Relaxed structures from a DFT study of these cases:
- MoOF4 adsorbed on a full inhibitor layer of bis(dimethylamino)dimethylsilane (bound by SiMe2(NMe2)2 + H* → SiC4H12N* + C2H7N; 2.1 per nm²) on amorphous SiO2 with 4.1 OH per nm²
- the reaction O-H* + MoOF4 → O-MoOF3* + HF at a full inhibitor layer of bis(dimethylamino)dimethylsilane (bound by SiMe2(NMe2)2 + H* → SiC4H12N* + C2H7N; 2.1 per nm²) on amorphous SiO2 with 4.1 OH per nm²
- the reaction MoOF4 → MoOF3* + F* at a full inhibitor layer of bis(dimethylamino)dimethylsilane (bound by SiMe2(NMe2)2 + H* → SiC4H12N* + C2H7N; 2.1 per nm²) on amorphous SiO2 with 4.1 OH per nm²
- the reaction O-[C4H12NSi]* + MoOF4 → O-MoOF3* + [C4H12NSi]F at a full inhibitor layer of bis(dimethylamino)dimethylsilane (bound by SiMe2(NMe2)2 + H* → SiC4H12N* + C2H7N; 2.1 per nm²) on amorphous SiO2 with 4.1 OH per nm²
- the reaction O-H* + MoOF4 → O-MoOF3* + HF at a full inhibitor layer of bis(dimethylamino)dimethylsilane (bound by SiMe2(NMe2)2 + H* → SiC4H12N* + C2H7N; 2.1 per nm²), less one molecule per cell, on amorphous SiO2 with 4.1 OH per nm²
- the reaction O-[C4H12NSi]* + MoOF4 → O-MoOF3* + [C4H12NSi]F at a full inhibitor layer of bis(dimethylamino)dimethylsilane (bound by SiMe2(NMe2)2 + H* → SiC4H12N* + C2H7N; 2.1 per nm²), less one molecule per cell, on amorphous SiO2 with 4.1 OH per nm²
- the reaction MoOF4 → MoOF3* + F* at a full inhibitor layer of bis(dimethylamino)dimethylsilane (bound by SiMe2(NMe2)2 + H* → SiC4H12N* + C2H7N; 2.1 per nm²), less one molecule per cell, on amorphous SiO2 with 4.1 OH per nm²

They can include metastable forms and reference structures, such as a clean host or a free molecule. Learned potentials proposed many of the starting structures, and made any amorphous part.

A slab (C8F4H34MoN2O61Si31), relaxed in r2SCAN+rVV10 with the first 34 atoms held:
141
Lattice="12.0481 0 0 -0.1842 12.0409 0 0 0 27.5" pbc="T T F"
H 6.495 8.504 6
H 1.397 2.37 6.221
H 5.891 4.253 6.189
H 11.44 11.547 6.235
O 0.269 11.591 6.618
O 0.771 2.226 6.933
O 8.161 3.645 7.092
H 10.633 4.226 7.212
Si 6.606 3.958 7.436
Si 6.571 8.685 7.449
Si 0.771 0.764 7.654
O 7.192 10.182 7.743
H 2.94 4.14 7.884
Si 9.444 3.98 8.027
O 5.941 2.668 8.148
O 7.549 7.546 8.092
O 5.076 8.57 8.086
O 2.237 0.405 8.21
O 6.488 5.182 8.481
O 9.145 0.083 8.704
O 11.695 0.874 8.784
O 9.067 5.368 8.81
O 3.884 10.753 8.875
O 9.703 2.679 8.951
Si 7.654 6.183 8.968
Si 7.948 10.878 9
Si 3.326 0.06 9.347
Si 10.2 1.178 9.301
Si 4.285 9.267 9.312
O 8.806 9.659 9.647
O 2.968 8.441 9.835
O 6.863 11.426 10.101
O 5.329 9.28 10.562
O 2.308 11.819 10.685
Si 3.026 4.296 9.33
O 3.039 5.892 9.457
O 4.473 1.161 9.661
Si 5.368 2.509 9.661
O 4.389 3.739 9.995
O 1.812 3.603 10.155
O 7.304 6.461 10.518
Si 2.861 7.02 10.567
O 6.563 2.624 10.765
O 10.338 1.078 10.904
O 1.407 6.782 11.249
Si 9.194 9.479 11.219
O 11.735 3.249 11.536
O 10.669 10.024 11.502
O 4.131 7.032 11.587
Si 1.303 3.308 11.665
O 9.015 7.959 11.724
Si 7.093 11.47 11.718
Si 10.486 2.312 11.939
O 9.06 3.148 11.861
Si 4.967 8.403 11.917
O 7.957 0.847 12.036
Si 7.591 2.407 11.994
Si 7.66 7.101 11.953
Si 2 0.281 12.139
O 8.151 10.334 12.096
O 1.967 1.922 12.221
O 0.312 11.82 12.347
O 6.403 7.974 12.516
O 1.672 4.578 12.643
Si 1.146 6.129 12.709
Si 11.395 10.624 12.819
O 5.863 11.329 12.761
O 3.979 9.262 12.852
O 7.95 5.966 13.046
O 11.663 6.149 13.269
O 2.73 11.606 13.27
O 10.778 1.836 13.441
O 0.216 9.361 13.35
O 7.027 2.779 13.464
H 9.267 3.853 13.562
O 1.899 7.171 13.714
O 10.331 11.291 13.852
Si 3.359 10.27 13.96
Si 1.118 8.48 14.362
Si 5.943 11.318 14.422
Si 10.285 0.734 14.538
O 9.269 4.22 14.459
Si 8.546 5.671 14.514
O 8.713 1.071 14.785
Si 7.331 1.925 14.848
Si 11.278 6.468 14.835
O 9.696 6.752 14.934
O 2.296 9.45 14.875
O 4.541 10.717 14.942
O 6.188 0.791 14.964
O 7.102 10.344 14.962
H 1.306 2.66 15.146
H 4.583 6.572 15.183
H 5.547 8.047 15.157
H 7.965 10.668 15.244
H 2.552 3.901 15.296
O 0.073 7.755 15.386
O 7.41 5.631 15.646
O 11.688 5.181 15.725
C 5.119 7.285 15.814
O 11.096 0.851 15.909
C 1.828 3.306 15.856
H 7.242 3.835 16.001
F 0.042 10.526 16.013
O 7.2 2.875 16.138
H 2.381 2.664 16.546
H 4.399 7.788 16.464
F 9.464 10.755 16.517
H 9.716 3.695 16.637
Si 0.615 4.378 16.725
Si 6.507 6.51 16.762
H 7.951 8.479 16.761
H 11.516 2.295 17.009
H 4.106 5.034 16.96
Mo 11.062 11.344 17.335
H 5.013 3.57 17.389
H 1.83 6.321 17.487
C 7.656 7.749 17.518
N 11.528 3.17 17.579
C 10.102 3.604 17.648
C 4.75 4.585 17.716
F 0.701 0.269 17.897
N 5.922 5.41 17.936
H 8.574 7.301 17.906
C 1.254 5.547 18.003
H 9.538 2.845 18.187
H 10.041 4.562 18.165
H 7.17 8.292 18.331
F 10.22 0.458 18.413
O 11.149 10.073 18.423
H 0.435 6.058 18.515
H 4.17 4.499 18.645
H 7.113 3.855 18.743
H 1.905 5.09 18.746
H 1.04 2.55 18.879
C -0.004 2.849 18.942
C 6.773 4.872 18.981
H 7.648 5.507 19.13
H 11.462 2.031 19.354
H 11.945 3.737 19.564
H 6.231 4.827 19.933

A slab (C8F4H34MoN2O61Si31), relaxed in r2SCAN+rVV10 with the first 34 atoms held:
141
Lattice="12.0481 0 0 -0.1842 12.0409 0 0 0 27.5" pbc="T T F"
H 6.495 8.504 6
H 1.397 2.37 6.221
H 5.891 4.253 6.189
H 11.44 11.547 6.235
O 0.269 11.591 6.618
O 0.771 2.226 6.933
O 8.161 3.645 7.092
H 10.633 4.226 7.212
Si 6.606 3.958 7.436
Si 6.571 8.685 7.449
Si 0.771 0.764 7.654
O 7.192 10.182 7.743
H 2.94 4.14 7.884
Si 9.444 3.98 8.027
O 5.941 2.668 8.148
O 7.549 7.546 8.092
O 5.076 8.57 8.086
O 2.237 0.405 8.21
O 6.488 5.182 8.481
O 9.145 0.083 8.704
O 11.695 0.874 8.784
O 9.067 5.368 8.81
O 3.884 10.753 8.875
O 9.703 2.679 8.951
Si 7.654 6.183 8.968
Si 7.948 10.878 9
Si 3.326 0.06 9.347
Si 10.2 1.178 9.301
Si 4.285 9.267 9.312
O 8.806 9.659 9.647
O 2.968 8.441 9.835
O 6.863 11.426 10.101
O 5.329 9.28 10.562
O 2.308 11.819 10.685
Si 3.012 4.303 9.333
O 3.012 5.897 9.476
O 4.474 1.165 9.664
Si 5.367 2.518 9.669
O 4.379 3.746 9.991
O 1.798 3.614 10.16
O 7.32 6.461 10.524
Si 2.847 7.028 10.588
O 6.54 2.651 10.803
O 10.322 1.076 10.901
Si 9.197 9.485 11.217
O 1.408 6.799 11.304
O 10.676 10.037 11.465
O 11.735 3.241 11.554
O 4.131 7.035 11.596
Si 1.303 3.319 11.677
O 9.012 7.975 11.743
Si 7.088 11.474 11.707
Si 10.477 2.308 11.94
O 9.057 3.148 11.87
Si 4.963 8.413 11.919
O 7.92 0.857 12.038
Si 7.585 2.424 12.028
Si 7.666 7.094 11.967
Si 2.011 0.308 12.131
O 8.178 10.365 12.107
O 2.001 1.944 12.217
O 0.307 11.876 12.306
O 6.403 7.978 12.512
O 1.678 4.583 12.66
O 5.842 11.272 12.712
Si 1.139 6.127 12.763
O 3.949 9.262 12.844
Si 11.452 10.627 12.752
O 7.952 5.963 13.066
O 0.363 9.397 13.179
O 11.667 6.152 13.337
O 2.733 11.63 13.267
O 10.77 1.778 13.42
O 7.075 2.778 13.525
H 9.289 3.855 13.68
O 1.905 7.168 13.77
O 10.426 11.21 13.88
Si 3.347 10.286 13.952
H 5.102 4.341 14.284
Si 1.126 8.521 14.306
H 4.619 6.817 14.412
Si 5.934 11.271 14.372
Si 10.299 0.664 14.503
O 9.279 4.254 14.559
Si 8.551 5.697 14.554
H 7.985 10.369 14.569
O 8.724 0.945 14.716
O 6.172 0.751 14.86
Si 7.371 1.842 14.876
Si 11.276 6.559 14.896
O 9.679 6.802 14.944
O 2.262 9.507 14.884
O 7.089 10.277 14.904
O 4.543 10.689 14.936
H 4.297 3.005 15.129
C 4.494 4.077 15.148
H 3.554 4.626 15.12
H 5.549 8.122 15.164
O -0.037 7.979 15.287
C 4.934 7.239 15.366
O 7.38 5.8 15.645
O 11.13 0.775 15.872
O 11.84 5.445 15.902
H 4.049 7.581 15.903
O 7.287 2.671 16.225
H 6.08 3.763 16.395
N 5.234 4.407 16.4
Si 5.974 6.111 16.378
H 10.786 1.396 16.529
H 2.49 6.32 16.754
H 1.17 3.33 17.337
F 8.061 0.352 17.425
H 1.619 7.716 17.366
F 9.597 2.465 17.549
H 4.129 3.006 17.519
Si 0.266 5.625 17.497
C 1.819 6.659 17.547
C 4.421 4.051 17.595
H 3.536 4.68 17.635
H 9.724 4.907 17.832
H 9.042 6.534 17.854
C 0.574 3.887 18.065
C 6.16 6.703 18.108
H 6.655 7.679 18.083
Mo 7.862 2.035 18.188
H 11.68 3.35 18.189
F 6.048 1.672 18.415
C 9.746 5.862 18.36
N 11.083 6.423 18.363
H 10.529 8.465 18.416
F 7.49 3.85 18.511
H 5.022 4.186 18.489
H 2.343 6.572 18.502
H 5.181 6.851 18.569
H 6.751 6.033 18.729
H 1.093 3.869 19.026
C 11.143 7.738 18.967
H 0.117 8.112 18.993
H 9.377 5.689 19.379
O 8.364 1.661 19.737
H 10.773 7.706 19.999

A slab (C8F4H34MoN2O61Si31), relaxed in r2SCAN+rVV10 with the first 34 atoms held:
141
Lattice="12.0481 0 0 -0.1842 12.0409 0 0 0 27.5" pbc="T T F"
H 6.495 8.504 6
H 1.397 2.37 6.221
H 5.891 4.253 6.189
H 11.44 11.547 6.235
O 0.269 11.591 6.618
O 0.771 2.226 6.933
O 8.161 3.645 7.092
H 10.633 4.226 7.212
Si 6.606 3.958 7.436
Si 6.571 8.685 7.449
Si 0.771 0.764 7.654
O 7.192 10.182 7.743
H 2.94 4.14 7.884
Si 9.444 3.98 8.027
O 5.941 2.668 8.148
O 7.549 7.546 8.092
O 5.076 8.57 8.086
O 2.237 0.405 8.21
O 6.488 5.182 8.481
O 9.145 0.083 8.704
O 11.695 0.874 8.784
O 9.067 5.368 8.81
O 3.884 10.753 8.875
O 9.703 2.679 8.951
Si 7.654 6.183 8.968
Si 7.948 10.878 9
Si 3.326 0.06 9.347
Si 10.2 1.178 9.301
Si 4.285 9.267 9.312
O 8.806 9.659 9.647
O 2.968 8.441 9.835
O 6.863 11.426 10.101
O 5.329 9.28 10.562
O 2.308 11.819 10.685
Si 3.004 4.3 9.332
O 2.995 5.895 9.476
O 4.475 1.166 9.664
Si 5.366 2.522 9.677
O 4.375 3.75 9.986
O 1.791 3.601 10.154
O 7.324 6.438 10.531
Si 2.843 7.027 10.588
O 6.514 2.657 10.844
O 10.323 1.085 10.903
Si 9.206 9.478 11.209
O 1.41 6.798 11.317
O 10.7 9.996 11.43
O 11.728 3.256 11.568
O 4.132 7.034 11.588
Si 1.296 3.316 11.673
O 9.003 7.973 11.737
Si 7.098 11.476 11.703
O 9.047 3.162 11.805
Si 10.456 2.335 11.937
Si 4.959 8.41 11.919
Si 7.6 2.45 12.041
Si 7.659 7.089 11.965
Si 2.004 0.303 12.127
O 7.892 0.867 12.074
O 8.204 10.38 12.103
O 1.974 1.933 12.213
O 0.317 11.828 12.312
O 6.401 7.982 12.502
O 1.703 4.571 12.65
Si 11.459 10.574 12.731
O 5.846 11.23 12.692
Si 1.173 6.113 12.776
O 3.948 9.252 12.859
O 7.962 6 13.118
O 0.324 9.325 13.199
O 2.74 11.637 13.255
O 10.738 1.772 13.411
O 11.712 6.11 13.382
O 7.181 2.789 13.587
O 1.946 7.16 13.771
O 10.407 11.166 13.824
Si 3.334 10.293 13.946
H 5.461 5.327 14.176
Si 1.145 8.491 14.32
Si 5.924 11.242 14.343
H 7.909 10.194 14.424
Si 10.332 0.615 14.467
Si 8.269 6.232 14.701
O 6.173 0.734 14.815
O 8.76 0.869 14.758
Si 7.411 1.751 14.838
H 4.961 3.747 14.789
Si 11.265 6.551 14.907
O 9.704 6.936 14.856
O 2.239 9.532 14.873
O 7.09 10.296 14.917
O 4.522 10.723 14.927
C 4.959 4.819 15.002
H 3.914 5.155 15.026
O 0.038 7.906 15.341
O 7.119 7.12 15.374
H 4.084 7.705 15.363
O 8.289 4.795 15.495
O 11.236 0.734 15.79
H 7.363 4.64 15.886
O 11.562 5.387 15.96
H 9.218 4.031 16.224
O 7.339 2.442 16.309
N 5.647 5.078 16.278
C 4.575 7.888 16.32
H 4.905 8.926 16.338
H 10.766 0.891 16.615
H 2.317 6.074 16.583
Si 6.018 6.783 16.564
F 9.714 3.361 16.803
H 1.009 3.029 16.958
H 3.834 7.759 17.108
H 5.052 3.27 17.183
C 4.967 4.347 17.353
H 3.9 4.593 17.392
F 9.016 0.78 17.508
Si 0.159 5.256 17.501
C 1.712 6.282 17.469
H 1.487 7.35 17.468
H 11.184 7.799 17.728
C 0.555 3.481 17.844
Mo 8.055 2.3 18.049
H 11.723 2.891 18.097
C 6.778 7.032 18.23
H 5.416 4.576 18.317
H 7.113 8.071 18.293
F 7.738 4.103 18.374
H 2.319 6.073 18.353
H 7.634 6.382 18.403
H 9.647 7.414 18.505
C 10.735 7.301 18.589
H 1.27 3.399 18.665
N 11.119 5.904 18.65
O 6.79 1.613 18.876
H 6.061 6.872 19.037
F 9.376 2.404 19.353
H 11.053 7.842 19.49
H 9.492 5.165 19.777
C 10.588 5.219 19.806
H 10.965 4.2 19.863
H 10.87 5.741 20.731

A slab (C8F3H33MoN2O61Si31), relaxed in r2SCAN+rVV10 with the first 34 atoms held:
139
Lattice="12.0481 0 0 -0.1842 12.0409 0 0 0 27.5" pbc="T T F"
H 6.495 8.504 6
H 1.397 2.37 6.221
H 5.891 4.253 6.189
H 11.44 11.547 6.235
O 0.269 11.591 6.618
O 0.771 2.226 6.933
O 8.161 3.645 7.092
H 10.633 4.226 7.212
Si 6.606 3.958 7.436
Si 6.571 8.685 7.449
Si 0.771 0.764 7.654
O 7.192 10.182 7.743
H 2.94 4.14 7.884
Si 9.444 3.98 8.027
O 5.941 2.668 8.148
O 7.549 7.546 8.092
O 5.076 8.57 8.086
O 2.237 0.405 8.21
O 6.488 5.182 8.481
O 9.145 0.083 8.704
O 11.695 0.874 8.784
O 9.067 5.368 8.81
O 3.884 10.753 8.875
O 9.703 2.679 8.951
Si 7.654 6.183 8.968
Si 7.948 10.878 9
Si 3.326 0.06 9.347
Si 10.2 1.178 9.301
Si 4.285 9.267 9.312
O 8.806 9.659 9.647
O 2.968 8.441 9.835
O 6.863 11.426 10.101
O 5.329 9.28 10.562
O 2.308 11.819 10.685
Si 3.011 4.3 9.332
O 3.012 5.894 9.478
O 4.471 1.163 9.658
Si 5.357 2.515 9.661
O 4.381 3.747 9.989
O 1.801 3.595 10.15
O 7.308 6.462 10.516
Si 2.848 7.028 10.587
O 6.528 2.613 10.793
O 10.329 1.087 10.902
Si 9.185 9.469 11.218
O 1.405 6.802 11.295
O 11.73 3.265 11.544
O 10.664 10.015 11.476
O 4.129 7.04 11.597
O 9.039 3.167 11.742
Si 1.297 3.316 11.667
O 9.001 7.963 11.748
Si 7.089 11.491 11.705
Si 10.452 2.358 11.914
Si 4.975 8.405 11.926
Si 7.607 2.446 11.985
Si 7.668 7.057 11.969
Si 1.997 0.295 12.132
O 7.929 0.864 12.101
O 8.155 10.353 12.106
O 1.969 1.93 12.215
O 0.3 11.842 12.327
O 6.412 7.953 12.52
O 1.69 4.581 12.637
O 5.828 11.307 12.697
Si 1.155 6.124 12.755
Si 11.418 10.615 12.772
O 3.988 9.267 12.871
O 7.981 5.892 13.02
O 11.69 6.132 13.342
O 0.279 9.381 13.281
O 2.723 11.614 13.262
O 10.724 1.808 13.394
O 7.103 2.826 13.489
O 1.918 7.178 13.749
O 10.342 11.238 13.839
Si 3.353 10.286 13.965
H 4.489 5.036 14.068
H 7.843 10.155 14.228
Si 1.126 8.494 14.341
Si 5.932 11.308 14.351
Si 10.335 0.695 14.486
H 4.484 3.31 14.45
O 9.251 4.193 14.548
Si 8.521 5.652 14.536
H 4.567 7.25 14.679
O 6.223 0.797 14.848
Si 7.397 1.89 14.785
C 4.21 4.304 14.829
O 8.806 1.072 14.939
H 3.115 4.318 14.927
Si 11.259 6.512 14.892
O 9.665 6.77 14.893
O 2.266 9.499 14.887
O 7.154 10.391 14.859
O 4.538 10.763 14.939
H 9.879 4.068 15.273
O 0.01 7.878 15.346
H 5.805 8.254 15.453
O 7.325 5.767 15.573
C 5.072 7.463 15.624
O 11.323 0.831 15.747
O 11.67 5.319 15.888
N 4.857 4.582 16.094
O 7.296 2.712 16.212
Si 5.87 5.948 16.334
H 4.312 7.847 16.309
H 2.507 5.973 16.473
H 10.994 0.789 16.651
H 1.246 2.959 16.749
H 4.803 2.586 16.773
F 9.647 3.379 17.122
C 4.537 3.599 17.104
H 3.462 3.597 17.322
Si 0.345 5.145 17.395
C 1.901 6.169 17.361
H 1.689 7.24 17.39
C 0.722 3.346 17.626
F 7.451 0.525 17.653
Mo 8.321 2.162 17.654
H 11.867 2.751 17.749
H 11.424 7.679 17.89
H 5.07 3.803 18.032
F 9.822 1.134 18.15
C 6.254 6.148 18.138
H 2.513 5.932 18.236
H 6.839 7.062 18.268
H 9.799 7.117 18.304
H 1.36 3.186 18.498
H 6.845 5.322 18.539
N 11.345 5.707 18.625
C 10.857 7.073 18.599
H 5.35 6.246 18.742
O 7.684 2.905 18.994
H 9.559 4.868 19.386
H 11.005 3.861 19.566
C 10.64 4.887 19.585
H 10.948 7.541 19.587
H 10.778 5.276 20.601

A slab (C8F4H34MoN2O61Si31), relaxed in r2SCAN+rVV10 with the first 34 atoms held:
141
Lattice="12.0481 0 0 -0.1842 12.0409 0 0 0 27.5" pbc="T T F"
H 6.495 8.504 6
H 1.397 2.37 6.221
H 5.891 4.253 6.189
H 11.44 11.547 6.235
O 0.269 11.591 6.618
O 0.771 2.226 6.933
O 8.161 3.645 7.092
H 10.633 4.226 7.212
Si 6.606 3.958 7.436
Si 6.571 8.685 7.449
Si 0.771 0.764 7.654
O 7.192 10.182 7.743
H 2.94 4.14 7.884
Si 9.444 3.98 8.027
O 5.941 2.668 8.148
O 7.549 7.546 8.092
O 5.076 8.57 8.086
O 2.237 0.405 8.21
O 6.488 5.182 8.481
O 9.145 0.083 8.704
O 11.695 0.874 8.784
O 9.067 5.368 8.81
O 3.884 10.753 8.875
O 9.703 2.679 8.951
Si 7.654 6.183 8.968
Si 7.948 10.878 9
Si 3.326 0.06 9.347
Si 10.2 1.178 9.301
Si 4.285 9.267 9.312
O 8.806 9.659 9.647
O 2.968 8.441 9.835
O 6.863 11.426 10.101
O 5.329 9.28 10.562
O 2.308 11.819 10.685
Si 3.004 4.296 9.333
O 3.006 5.892 9.472
O 4.469 1.164 9.66
Si 5.36 2.517 9.665
O 4.373 3.744 9.987
O 1.793 3.608 10.166
O 7.305 6.465 10.515
Si 2.861 7.026 10.579
O 6.524 2.635 10.797
O 10.347 1.086 10.899
Si 9.182 9.468 11.217
O 1.426 6.823 11.302
O 10.675 9.994 11.467
O 11.721 3.267 11.569
O 4.142 7.036 11.586
O 9.042 3.168 11.749
Si 1.285 3.318 11.681
O 9.007 7.958 11.748
Si 7.107 11.496 11.709
Si 10.444 2.347 11.925
Si 4.985 8.399 11.921
O 7.953 0.872 12.028
Si 7.605 2.445 11.993
Si 7.673 7.058 11.966
Si 1.999 0.296 12.131
O 8.162 10.353 12.099
O 1.962 1.93 12.222
O 0.306 11.828 12.326
O 6.415 7.945 12.525
O 1.66 4.59 12.655
Si 1.147 6.138 12.745
O 5.858 11.353 12.737
Si 11.44 10.588 12.751
O 4.007 9.255 12.882
O 7.971 5.884 13.016
O 11.664 6.23 13.275
O 0.301 9.356 13.272
O 2.722 11.603 13.258
O 10.735 1.763 13.392
O 7.099 2.794 13.493
H 5.069 5.489 13.602
O 1.901 7.153 13.792
O 10.379 11.163 13.866
Si 3.362 10.282 13.961
Si 1.141 8.494 14.352
Si 5.903 11.393 14.382
Si 10.27 0.649 14.462
H 4.933 3.969 14.471
O 9.374 4.169 14.467
Si 8.574 5.589 14.491
C 4.778 5.046 14.557
O 8.715 0.938 14.74
H 3.71 5.227 14.688
Si 7.415 1.909 14.85
Si 11.251 6.512 14.846
O 9.659 6.753 14.871
O 2.29 9.482 14.89
F 7.102 10.486 14.858
O 4.537 10.766 14.94
O 6.196 0.837 14.955
H 10.148 4.112 15.044
H 5.895 8.089 15.079
H 2.079 3.46 15.211
H 9.768 9.898 15.174
O -0.023 7.903 15.361
H 0.643 2.527 15.63
O 7.399 5.525 15.579
O 11.698 5.267 15.737
O 11.114 0.82 15.816
Si 5.773 5.797 15.933
C 1.432 3.158 16.04
C 5.592 7.639 16.027
H 11.624 0.061 16.138
H 7.519 3.74 16.139
O 9.712 9.617 16.106
O 7.414 2.779 16.191
H 2.487 6.241 16.212
H 4.557 7.928 16.227
F 0 10.538 16.506
H 4.349 3.414 16.638
H 2.024 2.548 16.725
H 6.22 8.086 16.801
Si 0.746 4.663 16.88
C 2.021 5.974 17.164
N 5.432 5.035 17.419
Mo 10.982 9.194 17.363
H 11.192 2.48 17.531
C 4.785 3.747 17.578
H 1.609 6.886 17.591
F 10.451 7.432 17.579
H 2.82 5.621 17.819
H 5.491 2.979 17.912
F 0.617 8.72 18.002
H 9.998 3.508 18.339
H 3.977 3.81 18.32
N 11.979 4.271 18.321
C 11.041 3.161 18.369
H 6.52 6.473 18.505
C 6.025 5.512 18.654
O 10.351 9.933 18.705
H 6.772 4.806 19.04
H 11.17 2.587 19.295
C 11.805 5.188 19.432
H 5.26 5.645 19.43
H 0.441 6.032 19.353
H 10.782 5.584 19.472
H -0.044 4.678 20.382

A slab (C8F4H34MoN2O61Si31), relaxed in r2SCAN+rVV10 with the first 34 atoms held:
141
Lattice="12.0481 0 0 -0.1842 12.0409 0 0 0 27.5" pbc="T T F"
H 6.495 8.504 6
H 1.397 2.37 6.221
H 5.891 4.253 6.189
H 11.44 11.547 6.235
O 0.269 11.591 6.618
O 0.771 2.226 6.933
O 8.161 3.645 7.092
H 10.633 4.226 7.212
Si 6.606 3.958 7.436
Si 6.571 8.685 7.449
Si 0.771 0.764 7.654
O 7.192 10.182 7.743
H 2.94 4.14 7.884
Si 9.444 3.98 8.027
O 5.941 2.668 8.148
O 7.549 7.546 8.092
O 5.076 8.57 8.086
O 2.237 0.405 8.21
O 6.488 5.182 8.481
O 9.145 0.083 8.704
O 11.695 0.874 8.784
O 9.067 5.368 8.81
O 3.884 10.753 8.875
O 9.703 2.679 8.951
Si 7.654 6.183 8.968
Si 7.948 10.878 9
Si 3.326 0.06 9.347
Si 10.2 1.178 9.301
Si 4.285 9.267 9.312
O 8.806 9.659 9.647
O 2.968 8.441 9.835
O 6.863 11.426 10.101
O 5.329 9.28 10.562
O 2.308 11.819 10.685
Si 3.006 4.298 9.331
O 3.006 5.894 9.469
O 4.467 1.165 9.659
Si 5.357 2.517 9.661
O 4.375 3.748 9.986
O 1.798 3.607 10.163
O 7.299 6.463 10.515
Si 2.857 7.026 10.578
O 6.522 2.628 10.788
O 10.344 1.098 10.902
Si 9.182 9.464 11.219
O 1.42 6.822 11.298
O 11.718 3.285 11.544
O 10.67 9.995 11.474
O 4.138 7.035 11.586
O 9.029 3.181 11.737
Si 1.283 3.322 11.675
O 9.001 7.952 11.745
Si 7.112 11.495 11.708
Si 10.439 2.372 11.913
Si 4.981 8.398 11.92
O 7.948 0.875 12.038
Si 7.598 2.449 11.986
Si 7.668 7.053 11.965
Si 1.994 0.295 12.129
O 8.156 10.346 12.1
O 1.954 1.931 12.219
O 0.306 11.827 12.32
O 6.41 7.943 12.527
O 1.66 4.592 12.653
Si 1.139 6.139 12.741
O 5.866 11.339 12.741
Si 11.407 10.615 12.767
O 4.002 9.253 12.88
O 7.957 5.875 13.014
O 11.653 6.208 13.269
O 0.255 9.381 13.315
O 2.722 11.603 13.259
O 10.725 1.838 13.399
O 7.069 2.807 13.475
H 4.969 5.507 13.653
O 1.873 7.167 13.787
O 10.343 11.256 13.817
Si 3.35 10.275 13.959
Si 10.256 0.704 14.449
Si 1.107 8.502 14.363
Si 5.888 11.404 14.378
H 4.891 3.988 14.534
O 9.301 4.13 14.506
Si 8.542 5.572 14.495
C 4.718 5.062 14.62
O 8.703 0.999 14.76
Si 7.382 1.942 14.843
H 3.653 5.225 14.785
Si 11.242 6.482 14.839
O 6.181 0.844 14.944
O 9.651 6.706 14.872
O 2.279 9.476 14.889
F 7.104 10.512 14.895
O 4.535 10.754 14.937
H 10.112 4.082 15.032
H 5.9 8.115 15.061
H 2.078 3.451 15.311
O -0.041 7.87 15.373
H 8.802 9.872 15.529
O 7.36 5.552 15.577
O 11.691 5.236 15.731
O 11.089 0.859 15.819
H 0.673 2.5 15.784
O 9.592 9.394 15.822
Si 5.745 5.838 15.956
C 5.577 7.684 16.011
H 11.642 0.109 16.077
H 7.472 3.759 16.148
O 7.296 2.808 16.184
C 1.447 3.172 16.159
H 4.543 7.986 16.19
H 2.455 6.287 16.294
F -0.095 10.479 16.294
H 4.308 3.5 16.761
H 6.193 8.134 16.793
H 2.06 2.616 16.871
Si 0.71 4.689 16.929
C 1.943 6.04 17.227
Mo 10.811 9.238 17.181
N 5.429 5.126 17.472
H 11.226 2.462 17.625
H 1.487 6.956 17.602
F 10.284 7.505 17.585
C 4.772 3.851 17.681
H 2.71 5.725 17.937
H 5.48 3.083 18.012
F 0.366 8.788 18.043
H 9.963 3.472 18.345
C 11.019 3.172 18.425
H 3.987 3.941 18.444
N 11.909 4.318 18.357
O 10.106 10.164 18.358
H 6.583 6.566 18.487
C 6.08 5.616 18.673
H 6.832 4.905 19.041
H 0.272 6.134 19.338
H 11.139 2.649 19.382
C 11.667 5.267 19.427
H 10.629 5.627 19.42
H 5.35 5.774 19.477
H 11.852 4.799 20.4
